Relaxed structures from a DFT study of W at the coincidence interface of Rh(111) with β-Si3N4(0001)

They can include metastable forms and reference structures, such as a clean host or a free molecule. Learned potentials proposed many of the starting structures, and made any amorphous part.

A periodic cell (N96Rh124Si72W), relaxed in r2SCAN with the first 67 atoms held:
293
Lattice="13.4368 0 0 -6.7184 11.6366 0 0 0 22.7301" pbc="T T T"
Rh 10.272 2.327 1.402
Rh 6.217 4.758 1.366
Rh -0.51 6.887 1.366
Rh 3.595 9.337 1.402
Rh -5.709 11.634 1.366
Rh -0.433 11.614 1.402
Rh -0.466 2.345 1.535
Rh 4.921 2.306 1.535
Rh 8.904 4.659 1.485
Rh 2.261 6.991 1.535
Rh -1.768 9.264 1.485
Rh 6.298 9.356 1.485
Rh 11.728 0.051 1.618
Rh 7.529 2.377 1.618
Rh 0.896 9.215 1.618
Rh 3.647 0.031 1.661
Rh 8.957 0.002 1.681
Rh 2.267 2.318 1.717
Rh -1.8 4.586 1.661
Rh 0.871 4.637 1.717
Rh 3.578 4.687 1.717
Rh -3.114 6.835 1.651
Rh 4.869 7.025 1.661
Rh 7.474 7.039 1.651
Rh -4.362 9.404 1.651
N 11.208 1.064 20.898
N 2.041 1.397 20.892
N 6.912 1.42 20.898
N 4.489 4.951 20.892
N 0.186 5.294 20.892
N 8.804 5.269 20.897
N -2.246 8.872 20.897
N 6.876 9.138 20.897
N 2.033 9.158 20.898
Si 5.164 1.6 20.961
Si -1.199 2.488 20.961
Si 9.484 3.67 20.998
Si -1.53 5.523 21.014
Si 5.545 6.323 21.014
Si 2.751 7.554 20.961
Si 5.152 9.348 20.998
Si -1.201 10.26 20.998
Si -4.018 11.432 21.014
N -2.229 3.908 21.07
N 4.496 7.736 21.07
N -2.269 11.634 21.07
N 2.239 3.881 22.198
N 8.957 0.002 22.286
Si 10.708 0.246 22.33
Si 7.87 1.396 22.33
Si 1.521 2.25 22.301
N -0.155 2.424 22.279
N 4.697 2.535 22.279
Si 4.01 4.075 22.301
Si 1.185 5.318 22.301
N 2.175 6.682 22.279
N -4.48 7.76 22.282
Si 1.574 10 22.33
N 9.006 2.753 22.417
Si 8.342 6.039 22.371
N 6.59 6.101 22.415
N -1.86 6.539 22.415
Si -2.683 8.087 22.371
Si 7.775 9.152 22.371
N 4.597 10.22 22.417
N -0.169 10.305 22.417
N -4.733 10.638 22.415
Rh 6.282 1.54 3.692
Rh 11.614 1.559 3.686
Rh 8.925 6.194 3.747
Rh -3.104 8.523 3.746
Rh 2.245 8.562 3.694
Rh 0.878 1.538 3.758
Rh 3.626 1.561 3.821
Rh 8.951 1.573 3.795
Rh -0.473 3.846 3.828
Rh 4.945 3.886 3.764
Rh 7.598 3.896 3.803
Rh 10.295 3.868 3.804
Rh -1.784 6.199 3.791
Rh 0.878 6.232 3.759
Rh 6.248 6.209 3.79
Rh 3.556 6.251 3.824
Rh -0.454 8.526 3.81
Rh 4.906 8.554 3.794
Rh 7.604 8.578 3.751
Rh -4.477 10.885 3.788
Rh -1.772 10.876 3.798
Rh 0.879 10.861 3.795
Rh 3.585 10.866 3.793
Rh 6.283 10.87 3.804
Rh 2.236 3.884 3.876
Rh 2.219 0.798 5.947
Rh -4.487 7.771 5.88
Rh -3.126 10.096 5.94
Rh 4.952 0.8 5.978
Rh 7.616 0.799 5.953
Rh 10.301 0.774 5.955
Rh 12.967 0.79 5.962
Rh 0.87 3.115 6.012
Rh 3.589 3.092 6.012
Rh 6.27 3.098 5.979
Rh 8.957 3.123 5.984
Rh 11.634 3.089 5.991
Rh -0.434 5.449 5.953
Rh 4.92 5.424 5.956
Rh 7.6 5.431 5.951
Rh 10.287 5.447 5.968
Rh 2.248 5.458 6.011
Rh -1.795 7.763 5.973
Rh 0.898 7.779 5.986
Rh 3.559 7.788 5.985
Rh 6.265 7.782 5.964
Rh -5.826 10.098 5.978
Rh -0.46 10.098 5.99
Rh 2.216 10.091 5.955
Rh 4.918 10.088 5.964
Rh 0.862 0.03 8.117
Rh 3.55 0.032 8.081
Rh 8.943 0.015 8.133
Rh 6.275 4.648 8.136
Rh -1.761 4.685 8.102
Rh -3.186 7.015 8.135
Rh -0.441 7.008 8.139
Rh 4.909 6.961 8.096
Rh 7.643 7.01 8.108
Rh -4.485 9.276 8.136
Rh 4.921 11.606 8.146
Rh 6.257 0.056 8.156
Rh 2.223 2.331 8.167
Rh 10.32 2.324 8.151
Rh 7.637 2.387 8.193
Rh 0.895 4.679 8.161
Rh 3.586 4.657 8.161
Rh 8.985 4.681 8.18
Rh -1.83 9.345 8.179
Rh 0.827 9.331 8.201
Rh 3.547 9.306 8.153
Rh -0.435 2.336 8.267
Rh 4.913 2.357 8.277
Rh 2.223 6.984 8.271
Rh 6.296 9.266 8.251
Rh -1.843 6.286 10.194
Rh 6.315 6.251 10.185
Rh -4.565 10.827 10.176
Rh 8.987 1.59 10.331
Rh 10.477 3.848 10.29
Rh 2.237 3.893 10.294
Rh 4.8 8.428 10.3
Rh 3.542 10.847 10.298
Rh 0.846 10.922 10.329
Rh -1.873 11.034 10.288
Rh 11.614 1.444 10.353
Rh 6.381 1.647 10.371
Rh 2.096 8.633 10.374
Rh 6.209 10.827 10.356
Rh 0.921 1.477 10.521
Rh 3.551 1.728 10.528
Rh -0.296 3.843 10.51
Rh 7.678 3.949 10.456
Rh 4.965 3.961 10.506
Rh 3.463 6.119 10.513
Rh 0.8 6.228 10.504
Rh 8.946 6.271 10.499
W 7.63 8.538 10.492
Rh -3.213 8.577 10.495
Rh -0.509 8.593 10.453
N 2.086 1.351 12.283
Si 9.317 3.67 12.322
N 4.498 4.998 12.283
N 0.155 5.265 12.271
N 8.633 5.255 12.29
Si -1.57 5.543 12.31
Si 5.606 6.348 12.326
N -2.174 8.702 12.296
N 7.039 9.052 12.336
Si 5.339 9.478 12.309
Si -1.137 10.079 12.325
Si -4.035 11.344 12.316
N 11.24 1.205 12.386
N 6.774 1.327 12.39
Si 5.08 1.529 12.375
Si -1.179 2.568 12.365
N 11.086 3.937 12.379
Si 2.846 7.501 12.373
N 4.612 7.834 12.394
N 2.146 9.048 12.394
N -2.251 11.475 12.384
N 2.248 3.867 13.585
N 2.255 11.619 13.617
Si 10.718 0.226 13.668
Si 7.886 1.366 13.676
Si 1.567 2.267 13.677
Si 3.974 4.08 13.676
Si 1.203 5.259 13.674
Si 8.242 6.13 13.727
N -4.439 7.705 13.715
Si -2.71 7.897 13.725
Si 1.581 9.996 13.677
N 4.794 10.288 13.735
N -0.165 2.498 13.769
N 4.642 2.463 13.77
N 8.881 2.814 13.753
N -2.008 6.326 13.786
N 6.526 6.324 13.793
N 2.268 6.645 13.77
Si 7.983 9.108 13.773
N -0.169 10.141 13.752
N -4.498 10.552 13.788
N 11.207 1.028 15.164
N 2.012 1.404 15.151
N 6.94 1.402 15.169
Si 5.198 1.601 15.186
Si -1.192 2.439 15.183
Si 9.442 3.664 15.18
N 11.198 3.852 15.156
N 4.491 4.898 15.152
N 0.235 5.295 15.15
N 8.729 5.269 15.176
Si -1.516 5.457 15.197
Si 5.514 6.33 15.199
Si 2.732 7.559 15.186
N 4.482 7.757 15.155
N -2.217 8.772 15.169
N 2.03 9.165 15.169
N 6.955 9.155 15.188
Si 5.208 9.368 15.173
Si -1.185 10.197 15.177
Si -3.98 11.438 15.195
N -2.229 11.623 15.153
Si 10.71 0.183 16.595
Si 7.923 1.403 16.601
Si 1.535 2.258 16.595
N -0.215 2.432 16.621
N 4.719 2.457 16.621
N 8.948 2.834 16.63
N 2.245 3.868 16.58
Si 3.994 4.06 16.595
Si 1.207 5.288 16.596
Si 8.254 6.135 16.613
N -1.997 6.328 16.632
N 6.5 6.312 16.638
N 2.231 6.719 16.623
N -4.47 7.744 16.619
Si -2.721 7.935 16.612
Si 7.927 9.162 16.629
Si 1.538 10.02 16.598
N -0.215 10.192 16.626
N 4.726 10.217 16.619
N -4.486 10.598 16.639
N 2.246 11.626 16.591
N 11.216 1.019 18.043
N 2.005 1.402 18.042
N 6.945 1.432 18.047
N 4.501 4.902 18.04
N 0.223 5.314 18.04
N 2.004 9.166 18.047
Si 5.192 1.603 18.064
Si -1.198 2.453 18.061
Si 9.454 3.678 18.076
N -2.236 3.874 18.087
N 8.726 5.28 18.056
Si -1.529 5.485 18.087
Si 5.526 6.333 18.087
Si 2.734 7.562 18.063
N 4.484 7.752 18.086
N -2.217 8.782 18.051
N 6.939 9.189 18.06
Si 5.188 9.361 18.074
Si -1.196 10.215 18.073
Si -3.986 11.437 18.089
N -2.238 11.629 18.087
Si 10.708 0.182 19.48
Si 7.927 1.421 19.482
Si 1.525 2.266 19.476
N -0.224 2.449 19.494
N 4.709 2.457 19.493
N 8.964 2.839 19.527
N 2.241 3.877 19.491
Si 3.994 4.063 19.477
Si 1.203 5.302 19.477
Si 8.259 6.142 19.494
N 6.51 6.316 19.534
N -2.006 6.354 19.531
N 2.236 6.725 19.496
N -4.477 7.756 19.517
Si -2.73 7.957 19.494
Si 7.913 9.168 19.5
Si 1.525 10.029 19.48
N -0.223 10.217 19.525
N 4.699 10.21 19.522
N -4.5 10.597 19.535
N 2.241 11.635 19.508

A periodic cell (N96Rh124Si72W), relaxed in r2SCAN with the first 67 atoms held:
293
Lattice="13.4368 0 0 -6.7184 11.6366 0 0 0 22.7301" pbc="T T T"
Rh 10.272 2.327 1.402
Rh 6.217 4.758 1.366
Rh -0.51 6.887 1.366
Rh 3.595 9.337 1.402
Rh -5.709 11.634 1.366
Rh -0.433 11.614 1.402
Rh -0.466 2.345 1.535
Rh 4.921 2.306 1.535
Rh 8.904 4.659 1.485
Rh 2.261 6.991 1.535
Rh -1.768 9.264 1.485
Rh 6.298 9.356 1.485
Rh 11.728 0.051 1.618
Rh 7.529 2.377 1.618
Rh 0.896 9.215 1.618
Rh 3.647 0.031 1.661
Rh 8.957 0.002 1.681
Rh 2.267 2.318 1.717
Rh -1.8 4.586 1.661
Rh 0.871 4.637 1.717
Rh 3.578 4.687 1.717
Rh -3.114 6.835 1.651
Rh 4.869 7.025 1.661
Rh 7.474 7.039 1.651
Rh -4.362 9.404 1.651
N 11.208 1.064 20.898
N 2.041 1.397 20.892
N 6.912 1.42 20.898
N 4.489 4.951 20.892
N 0.186 5.294 20.892
N 8.804 5.269 20.897
N -2.246 8.872 20.897
N 6.876 9.138 20.897
N 2.033 9.158 20.898
Si 5.164 1.6 20.961
Si -1.199 2.488 20.961
Si 9.484 3.67 20.998
Si -1.53 5.523 21.014
Si 5.545 6.323 21.014
Si 2.751 7.554 20.961
Si 5.152 9.348 20.998
Si -1.201 10.26 20.998
Si -4.018 11.432 21.014
N -2.229 3.908 21.07
N 4.496 7.736 21.07
N -2.269 11.634 21.07
N 2.239 3.881 22.198
N 8.957 0.002 22.286
Si 10.708 0.246 22.33
Si 7.87 1.396 22.33
Si 1.521 2.25 22.301
N -0.155 2.424 22.279
N 4.697 2.535 22.279
Si 4.01 4.075 22.301
Si 1.185 5.318 22.301
N 2.175 6.682 22.279
N -4.48 7.76 22.282
Si 1.574 10 22.33
N 9.006 2.753 22.417
Si 8.342 6.039 22.371
N 6.59 6.101 22.415
N -1.86 6.539 22.415
Si -2.683 8.087 22.371
Si 7.775 9.152 22.371
N 4.597 10.22 22.417
N -0.169 10.305 22.417
N -4.733 10.638 22.415
Rh 6.287 1.532 3.695
Rh 11.619 1.553 3.69
Rh 2.249 8.56 3.694
Rh 0.879 1.538 3.763
Rh 3.629 1.551 3.826
Rh 8.96 1.567 3.794
Rh -0.47 3.841 3.828
Rh 4.951 3.881 3.764
Rh 7.605 3.889 3.809
Rh 10.299 3.86 3.804
Rh -1.777 6.187 3.777
Rh 0.882 6.229 3.763
Rh 3.561 6.247 3.826
Rh 6.255 6.204 3.794
Rh 8.931 6.188 3.751
Rh -3.097 8.521 3.75
Rh -0.451 8.525 3.815
Rh 4.911 8.551 3.796
Rh 7.614 8.575 3.751
Rh -4.49 10.892 3.77
Rh -1.77 10.868 3.805
Rh 0.893 10.861 3.783
Rh 3.595 10.86 3.803
Rh 6.282 10.868 3.808
Rh 2.24 3.877 3.876
Rh -4.478 7.761 5.883
Rh 2.228 0.787 5.953
Rh 4.955 0.788 5.987
Rh 7.622 0.789 5.958
Rh 10.305 0.764 5.958
Rh 12.977 0.779 5.978
Rh 0.874 3.105 6.011
Rh 3.593 3.082 6.016
Rh 6.279 3.086 5.987
Rh 8.966 3.113 5.991
Rh 11.642 3.081 5.991
Rh -3.138 5.436 5.966
Rh -0.429 5.442 5.954
Rh 2.253 5.448 6.011
Rh 4.925 5.41 5.955
Rh 7.608 5.431 5.967
Rh -1.787 7.775 5.996
Rh 0.908 7.768 5.978
Rh 3.565 7.777 5.987
Rh 6.278 7.768 5.963
Rh -5.813 10.096 5.97
Rh -3.121 10.077 5.97
Rh -0.47 10.081 6.007
Rh 2.219 10.085 5.962
Rh 4.933 10.079 5.985
Rh 0.88 0.013 8.131
Rh 3.566 0.011 8.094
Rh 8.956 0.001 8.135
Rh 6.274 4.629 8.139
Rh -1.749 4.668 8.099
Rh 4.921 6.944 8.095
Rh -3.165 7.013 8.133
Rh -0.436 7.011 8.136
Rh 7.658 7.012 8.131
Rh -4.457 9.271 8.128
Rh 6.257 0.015 8.162
Rh 2.219 2.343 8.169
Rh 10.34 2.308 8.157
Rh 7.66 2.386 8.203
Rh 3.594 4.646 8.162
Rh 0.912 4.65 8.165
Rh 8.985 4.657 8.183
Rh 0.836 9.319 8.183
Rh 3.571 9.289 8.154
Rh 6.251 9.272 8.179
Rh 4.949 11.591 8.185
Rh -0.43 2.321 8.271
Rh 4.923 2.341 8.271
Rh 2.227 6.97 8.269
W -1.818 9.316 8.258
Rh 6.337 6.204 10.181
Rh -1.821 6.262 10.195
Rh -4.52 10.807 10.19
Rh 9.008 1.56 10.324
Rh 10.475 3.848 10.295
Rh 2.244 3.882 10.302
Rh 4.816 8.407 10.299
Rh 3.571 10.818 10.321
Rh 0.883 10.908 10.341
Rh -1.823 11.047 10.294
Rh 11.642 1.411 10.362
Rh 6.406 1.632 10.369
Rh -0.503 8.597 10.414
Rh 2.132 8.611 10.356
Rh 6.27 10.786 10.435
Rh 0.933 1.47 10.515
Rh 3.549 1.701 10.516
Rh -0.294 3.833 10.515
Rh 4.98 3.948 10.506
Rh 7.688 3.926 10.481
Rh 3.47 6.102 10.513
Rh 0.817 6.211 10.505
Rh 8.986 6.211 10.452
Rh 7.586 8.503 10.466
Rh -3.135 8.568 10.455
N 2.077 1.363 12.282
Si 9.312 3.684 12.33
N 4.49 4.993 12.276
N 0.143 5.271 12.279
N 8.626 5.268 12.28
Si -1.58 5.553 12.32
Si 5.595 6.345 12.313
N -2.193 8.733 12.304
N 6.97 9.265 12.292
Si 5.262 9.482 12.328
Si -1.15 10.096 12.34
Si -4.025 11.365 12.323
N 11.233 1.209 12.389
N 6.765 1.363 12.394
Si 5.075 1.552 12.374
Si -1.19 2.576 12.368
N 11.078 3.945 12.385
Si 2.82 7.496 12.367
N 4.591 7.824 12.384
N 2.128 9.049 12.388
N -2.249 11.499 12.411
N 2.237 3.876 13.587
N 2.236 11.632 13.613
Si 10.696 0.241 13.675
Si 7.873 1.381 13.678
Si 1.557 2.275 13.679
Si 3.962 4.088 13.677
Si 1.19 5.265 13.678
Si 8.226 6.16 13.708
N 8.951 7.749 13.665
Si -2.748 7.925 13.717
Si 7.939 9.173 13.716
Si 1.574 10.004 13.676
N -0.175 2.506 13.772
N 4.629 2.474 13.773
N 8.876 2.824 13.756
N -2.038 6.348 13.786
N 6.509 6.341 13.781
N 2.256 6.649 13.771
N -0.175 10.149 13.758
N 4.729 10.29 13.752
N -4.49 10.575 13.79
N 11.195 1.041 15.168
N 2.006 1.416 15.152
N 6.931 1.416 15.17
Si 5.189 1.611 15.188
Si -1.202 2.452 15.186
Si 9.432 3.682 15.177
N 11.188 3.868 15.156
N 4.483 4.909 15.15
N 0.22 5.308 15.152
N 8.72 5.292 15.16
Si -1.532 5.476 15.196
Si 5.504 6.342 15.193
Si 2.722 7.567 15.185
N 4.47 7.766 15.155
N -2.237 8.786 15.167
N 2.02 9.172 15.168
N 6.938 9.185 15.166
Si 5.19 9.379 15.177
Si -1.195 10.205 15.181
Si -3.983 11.45 15.198
N -2.232 11.634 15.164
Si 10.701 0.192 16.598
Si 7.916 1.415 16.6
Si 1.528 2.268 16.595
N -0.223 2.442 16.622
N 4.711 2.467 16.623
N 8.939 2.849 16.627
N 2.237 3.878 16.58
Si 3.986 4.07 16.595
Si 1.196 5.297 16.595
Si 8.245 6.146 16.605
N -2.008 6.34 16.635
N 6.491 6.322 16.632
N 2.223 6.726 16.622
N 8.955 7.756 16.605
Si -2.734 7.947 16.61
Si 7.915 9.175 16.609
Si 1.531 10.027 16.598
N -0.223 10.195 16.627
N 4.714 10.225 16.625
N -4.494 10.607 16.637
N 2.237 11.635 16.591
N 11.21 1.026 18.045
N 2 1.409 18.041
N 6.94 1.438 18.047
N 4.496 4.908 18.04
N 0.217 5.32 18.041
N 8.72 5.289 18.049
N 2 9.171 18.046
Si 5.186 1.608 18.064
Si -1.204 2.46 18.062
Si 9.448 3.687 18.074
N 11.195 3.881 18.087
Si -1.535 5.492 18.087
Si 5.521 6.339 18.085
Si 2.73 7.568 18.062
N 4.479 7.757 18.086
N -2.226 8.789 18.051
N 6.935 9.195 18.051
Si 5.184 9.367 18.074
Si -1.202 10.22 18.075
Si -3.993 11.441 18.088
N -2.243 11.635 18.089
N 8.957 0.001 19.509
Si 10.705 0.184 19.481
Si 7.924 1.424 19.481
Si 1.523 2.269 19.476
N -0.227 2.452 19.494
N 4.707 2.46 19.495
N 8.961 2.844 19.525
N 2.238 3.88 19.49
Si 3.991 4.066 19.477
Si 1.2 5.305 19.476
Si 8.257 6.145 19.492
N 6.507 6.318 19.532
N -2.009 6.358 19.533
N 2.234 6.728 19.495
N -4.481 7.758 19.514
Si -2.734 7.959 19.494
Si 7.909 9.171 19.493
Si 1.523 10.032 19.48
N -0.225 10.219 19.524
N 4.698 10.212 19.524
N -4.504 10.6 19.534

A periodic cell (N96Rh124Si72W), relaxed in r2SCAN with the first 67 atoms held:
293
Lattice="13.4368 0 0 -6.7184 11.6366 0 0 0 22.7301" pbc="T T T"
Rh 10.272 2.327 1.402
Rh 6.217 4.758 1.366
Rh -0.51 6.887 1.366
Rh 3.595 9.337 1.402
Rh -5.709 11.634 1.366
Rh -0.433 11.614 1.402
Rh -0.466 2.345 1.535
Rh 4.921 2.306 1.535
Rh 8.904 4.659 1.485
Rh 2.261 6.991 1.535
Rh -1.768 9.264 1.485
Rh 6.298 9.356 1.485
Rh 11.728 0.051 1.618
Rh 7.529 2.377 1.618
Rh 0.896 9.215 1.618
Rh 3.647 0.031 1.661
Rh 8.957 0.002 1.681
Rh 2.267 2.318 1.717
Rh -1.8 4.586 1.661
Rh 0.871 4.637 1.717
Rh 3.578 4.687 1.717
Rh -3.114 6.835 1.651
Rh 4.869 7.025 1.661
Rh 7.474 7.039 1.651
Rh -4.362 9.404 1.651
N 11.208 1.064 20.898
N 2.041 1.397 20.892
N 6.912 1.42 20.898
N 4.489 4.951 20.892
N 0.186 5.294 20.892
N 8.804 5.269 20.897
N -2.246 8.872 20.897
N 6.876 9.138 20.897
N 2.033 9.158 20.898
Si 5.164 1.6 20.961
Si -1.199 2.488 20.961
Si 9.484 3.67 20.998
Si -1.53 5.523 21.014
Si 5.545 6.323 21.014
Si 2.751 7.554 20.961
Si 5.152 9.348 20.998
Si -1.201 10.26 20.998
Si -4.018 11.432 21.014
N -2.229 3.908 21.07
N 4.496 7.736 21.07
N -2.269 11.634 21.07
N 2.239 3.881 22.198
N 8.957 0.002 22.286
Si 10.708 0.246 22.33
Si 7.87 1.396 22.33
Si 1.521 2.25 22.301
N -0.155 2.424 22.279
N 4.697 2.535 22.279
Si 4.01 4.075 22.301
Si 1.185 5.318 22.301
N 2.175 6.682 22.279
N -4.48 7.76 22.282
Si 1.574 10 22.33
N 9.006 2.753 22.417
Si 8.342 6.039 22.371
N 6.59 6.101 22.415
N -1.86 6.539 22.415
Si -2.683 8.087 22.371
Si 7.775 9.152 22.371
N 4.597 10.22 22.417
N -0.169 10.305 22.417
N -4.733 10.638 22.415
Rh 6.271 1.536 3.678
Rh 11.628 1.561 3.675
Rh -3.102 8.519 3.749
Rh 2.253 8.545 3.678
Rh 0.881 1.531 3.764
Rh 3.628 1.554 3.826
Rh 8.956 1.56 3.802
Rh -0.47 3.839 3.828
Rh 4.95 3.88 3.765
Rh 7.604 3.884 3.809
Rh 10.296 3.857 3.806
Rh -1.782 6.194 3.791
Rh 0.882 6.228 3.761
Rh 3.558 6.247 3.827
Rh 6.253 6.203 3.793
Rh 8.926 6.185 3.75
Rh -0.448 8.524 3.81
Rh 4.908 8.552 3.8
Rh 7.608 8.573 3.75
Rh -4.474 10.878 3.791
Rh -1.771 10.869 3.806
Rh 0.887 10.858 3.803
Rh 3.589 10.86 3.807
Rh 6.279 10.867 3.811
Rh 2.239 3.877 3.876
Rh 2.223 0.793 5.943
Rh -0.426 5.436 5.944
Rh 4.918 5.409 5.945
Rh 8.956 7.758 5.883
Rh 4.953 0.787 5.989
Rh 7.635 0.785 5.98
Rh 10.296 0.755 5.981
Rh 12.97 0.782 5.979
Rh 0.872 3.105 6.015
Rh 3.593 3.083 6.014
Rh 6.274 3.085 5.982
Rh 8.965 3.118 5.99
Rh 11.639 3.075 5.993
Rh 7.603 5.424 5.968
Rh 10.295 5.431 5.967
Rh 2.251 5.451 6.011
Rh -1.784 7.753 5.967
Rh 0.906 7.771 5.98
Rh 3.563 7.777 5.991
Rh 6.272 7.764 5.963
Rh -5.823 10.096 5.971
Rh -3.133 10.081 5.967
Rh -0.466 10.085 5.989
Rh 2.219 10.098 5.981
Rh 4.935 10.073 5.989
Rh 0.891 0.009 8.131
Rh 3.531 0.025 8.098
Rh 6.263 4.644 8.135
Rh -1.742 4.686 8.103
Rh 4.932 6.927 8.1
Rh -3.175 7.006 8.134
Rh -0.441 6.982 8.132
Rh 7.651 7.006 8.129
Rh -4.481 9.264 8.135
Rh 6.29 0.042 8.157
W 8.958 0.001 8.169
Rh 2.228 2.326 8.164
Rh 10.326 2.291 8.16
Rh 7.656 2.36 8.194
Rh 3.587 4.645 8.159
Rh 0.901 4.664 8.161
Rh 8.993 4.669 8.184
Rh -1.822 9.335 8.182
Rh 0.843 9.328 8.195
Rh 3.535 9.306 8.158
Rh 6.261 9.272 8.183
Rh 4.931 11.585 8.191
Rh -0.432 2.321 8.27
Rh 4.923 2.34 8.271
Rh 2.229 6.97 8.267
Rh 6.343 6.199 10.189
Rh -1.824 6.274 10.19
Rh -4.521 10.803 10.188
Rh 9.005 1.541 10.321
Rh 10.471 3.849 10.3
Rh 2.242 3.877 10.294
Rh 4.818 8.406 10.301
Rh 3.551 10.824 10.319
Rh 0.881 10.907 10.317
Rh -1.849 11.018 10.299
Rh 11.646 1.406 10.371
Rh 6.398 1.628 10.374
Rh 2.11 8.602 10.37
Rh 6.265 10.776 10.448
Rh 0.932 1.466 10.508
Rh 3.553 1.704 10.509
Rh -0.296 3.824 10.512
Rh 4.984 3.948 10.506
Rh 7.691 3.922 10.467
Rh 3.464 6.102 10.514
Rh 0.805 6.214 10.501
Rh 8.993 6.209 10.452
Rh 7.592 8.5 10.466
Rh -3.155 8.565 10.463
Rh -0.522 8.58 10.451
N 2.075 1.365 12.281
Si 9.314 3.712 12.336
N 4.491 4.992 12.276
N 0.146 5.273 12.277
N 8.632 5.29 12.288
Si -1.575 5.558 12.318
Si 5.599 6.34 12.316
N -2.191 8.712 12.296
N 6.984 9.261 12.296
Si 5.28 9.47 12.335
Si -1.159 10.084 12.336
Si -4.028 11.369 12.319
N 11.227 1.214 12.396
N 6.77 1.358 12.397
Si 5.08 1.552 12.371
Si -1.195 2.58 12.371
N 11.08 3.953 12.388
Si 2.832 7.502 12.371
N 4.601 7.821 12.387
N 2.155 9.064 12.394
N -2.247 11.496 12.387
N 8.957 -0.001 13.618
N 2.238 3.877 13.587
Si 10.699 0.241 13.679
Si 7.877 1.387 13.68
Si 1.557 2.277 13.678
Si 3.964 4.088 13.676
Si 1.193 5.268 13.677
Si 8.228 6.168 13.718
N 8.956 7.753 13.679
Si -2.744 7.919 13.722
Si 7.948 9.176 13.723
Si 1.576 10.007 13.678
N -0.176 10.147 13.75
N 4.735 10.29 13.75
N -0.176 2.507 13.771
N 4.632 2.473 13.771
N 8.877 2.832 13.751
N -2.034 6.346 13.788
N 6.511 6.342 13.786
N 2.258 6.654 13.77
N -4.481 10.578 13.789
N 4.49 -0.001 15.157
N 11.198 1.041 15.17
N 2.008 1.417 15.152
N 6.934 1.42 15.171
Si 5.193 1.613 15.187
Si -1.2 2.452 15.187
Si 9.434 3.685 15.178
N 11.19 3.867 15.158
N 4.484 4.909 15.15
N 0.223 5.308 15.151
N 8.723 5.295 15.165
Si -1.529 5.474 15.197
Si 5.504 6.343 15.196
Si 2.723 7.569 15.186
N 4.471 7.768 15.157
N -2.232 8.786 15.167
N 2.02 9.175 15.17
N 6.942 9.189 15.168
Si 5.192 9.38 15.178
Si -1.192 10.206 15.177
Si -3.979 11.453 15.197
N 8.957 0 16.593
Si 10.703 0.192 16.601
Si 7.917 1.416 16.601
Si 1.53 2.268 16.596
N -0.221 2.442 16.622
N 4.713 2.467 16.622
N 8.941 2.85 16.626
N 2.238 3.879 16.58
Si 3.987 4.07 16.595
Si 1.198 5.298 16.595
Si 8.246 6.148 16.609
N -2.006 6.341 16.635
N 6.492 6.323 16.634
N 2.224 6.727 16.622
N -4.48 7.757 16.608
Si -2.731 7.947 16.611
Si 7.918 9.177 16.611
Si 1.532 10.028 16.6
N -0.221 10.197 16.625
N 4.715 10.226 16.625
N -4.49 10.609 16.636
N 11.211 1.027 18.046
N 2.001 1.409 18.041
N 6.941 1.44 18.047
N 4.497 4.909 18.04
N 0.218 5.321 18.041
N 2 9.172 18.046
N 4.477 -0.001 18.087
Si 5.188 1.609 18.063
Si -1.202 2.461 18.063
Si 9.45 3.687 18.075
N -2.241 3.881 18.088
N 8.721 5.289 18.051
Si -1.534 5.493 18.087
Si 5.522 6.339 18.087
Si 2.73 7.569 18.063
N 4.48 7.758 18.087
N -2.224 8.789 18.051
N 6.936 9.197 18.052
Si 5.185 9.367 18.075
Si -1.201 10.221 18.074
Si -3.991 11.443 18.088
N 8.957 0.001 19.509
Si 10.706 0.184 19.482
Si 7.925 1.424 19.482
Si 1.523 2.269 19.477
N -0.226 2.452 19.494
N 4.708 2.46 19.494
N 8.961 2.844 19.524
N 2.239 3.88 19.491
Si 3.992 4.066 19.477
Si 1.201 5.305 19.477
Si 8.257 6.145 19.493
N 6.508 6.319 19.533
N -2.008 6.358 19.533
N 2.234 6.728 19.495
N -4.48 7.759 19.515
Si -2.733 7.96 19.494
Si 7.909 9.171 19.494
Si 1.523 10.032 19.481
N -0.225 10.22 19.524
N 4.698 10.213 19.524
N -4.503 10.6 19.534
